Relaxed crystal structures

KIO4 (I41/a), relaxed in PBE:
{"group": "I4_1/a", "origin": 2, "cell": {"a": 5.873, "c": 13.009}, "sites": [["I", "4a", 0, 0.25, 0.125], ["K", "4b", 0, 0.25, 0.625], ["O", "16f", 0.1269, 0.0302, 0.2023]]}

LiRa2IO6 (Fm-3m), relaxed in r2SCAN:
{"group": "Fm-3m", "cell": {"a": 8.38}, "sites": [["Ra", "8c", 0.25, 0.25, 0.25], ["Li", "4b", 0.5, 0.5, 0.5], ["I", "4a", 0, 0, 0], ["O", "24e", 0.2263, 0, 0]]}

NaRa2IO6 (Fm-3m), relaxed in r2SCAN:
{"group": "Fm-3m", "cell": {"a": 8.497}, "sites": [["Ra", "8c", 0.25, 0.25, 0.25], ["Na", "4b", 0.5, 0.5, 0.5], ["I", "4a", 0, 0, 0], ["O", "24e", 0.2225, 0, 0]]}

KRa2IO6 (C2/m), relaxed in r2SCAN:
{"group": "C2/m", "cell": {"a": 10.716, "b": 6.164, "c": 6.228, "beta": 125.33}, "sites": [["K", "2a", 0, 0, 0], ["Ra", "4i", 0.2494, 0, 0.7487], ["I", "2d", 0, 0.5, 0.5], ["O", "4i", 0.286, 0, 0.2485], ["O", "8j", 0.0196, 0.2837, 0.307]]}

Rb5IO6 (Cm), relaxed in r2SCAN:
{"group": "Cm", "cell": {"a": 6.785, "b": 11.482, "c": 6.506, "beta": 111.92}, "sites": [["Rb", "2a", 0, 0, 0], ["Rb", "4b", 0.0282, 0.3299, 0.947], ["Rb", "4b", 0.0427, 0.1662, 0.464], ["I", "2a", 0.5431, 0, 0.4496], ["O", "2a", 0.3765, 0, 0.6285], ["O", "2a", 0.7103, 0, 0.2682], ["O", "4b", 0.2228, 0.3824, 0.6361], ["O", "4b", 0.3636, 0.1181, 0.2649]]}

K4LiIO6 (C2/m), relaxed in PBE:
{"group": "C2/m", "cell": {"a": 6.628, "b": 10.891, "c": 6.437, "beta": 122.72}, "sites": [["I", "2a", 0, 0, 0], ["K", "4g", 0, 0.3353, 0], ["Li", "2d", 0, 0.5, 0.5], ["K", "4h", 0, 0.1781, 0.5], ["O", "4i", 0.8401, 0, 0.1717], ["O", "8j", 0.2262, 0.1226, 0.2303]]}

K5IO6 (Cm), relaxed in PBE:
{"group": "Cm", "cell": {"a": 6.557, "b": 11.19, "c": 6.365, "beta": 111.41}, "sites": [["K", "2a", 0, 0, 0], ["K", "4b", 0.0116, 0.3367, 0.9731], ["K", "4b", 0.0194, 0.1669, 0.4816], ["I", "2a", 0.5205, 0, 0.4754], ["O", "2a", 0.3405, 0, 0.6568], ["O", "2a", 0.7004, 0, 0.2916], ["O", "4b", 0.2062, 0.3772, 0.6698], ["O", "4b", 0.3349, 0.123, 0.2824]]}
